Relaxed structures: YPdGa2Al4

In YPdGa2Al4, a fraction x of the Pd atoms was replaced by Pt. Every composition used one cell of 16 atoms with 2 of these sites, and the atoms and the lattice relaxed.

YPdGa2Al4 (P4/mmm), relaxed in r2SCAN (VASP):
{"group": "P4/mmm", "cell": {"a": 4.171, "c": 8.31}, "sites": [["Al", "4i", 0, 0.5, 0.3278], ["Ga", "2h", 0.5, 0.5, 0.1442], ["Pd", "1b", 0, 0, 0.5], ["Y", "1a", 0, 0, 0]]}

YPdGa2Al4 (P4/mmm), relaxed in PBEsol (GPAW):
{"group": "P4/mmm", "cell": {"a": 4.158, "c": 8.355}, "sites": [["Al", "4i", 0, 0.5, 0.3281], ["Ga", "2h", 0.5, 0.5, 0.1431], ["Pd", "1b", 0, 0, 0.5], ["Y", "1a", 0, 0, 0]]}

Y2PdPtGa4Al8 (I4/mmm), relaxed in PBEsol (GPAW):
{"group": "I4/mmm", "cell": {"a": 5.885, "c": 16.729}, "sites": [["Al", "16m", 0.2495, 0.2495, 0.4142], ["Ga", "8g", 0, 0.5, 0.1785], ["Pd", "2b", 0, 0, 0.5], ["Pt", "2a", 0, 0, 0], ["Y", "4e", 0, 0, 0.2505]]}

YPtGa2Al4 (P4/mmm), relaxed in r2SCAN (VASP):
{"group": "P4/mmm", "cell": {"a": 4.173, "c": 8.334}, "sites": [["Al", "4i", 0, 0.5, 0.3289], ["Ga", "2h", 0.5, 0.5, 0.144], ["Pt", "1b", 0, 0, 0.5], ["Y", "1a", 0, 0, 0]]}

YPtGa2Al4 (P4/mmm), relaxed in PBEsol (GPAW):
{"group": "P4/mmm", "cell": {"a": 4.166, "c": 8.372}, "sites": [["Al", "4i", 0, 0.5, 0.3286], ["Ga", "2h", 0.5, 0.5, 0.143], ["Pt", "1b", 0, 0, 0.5], ["Y", "1a", 0, 0, 0]]}
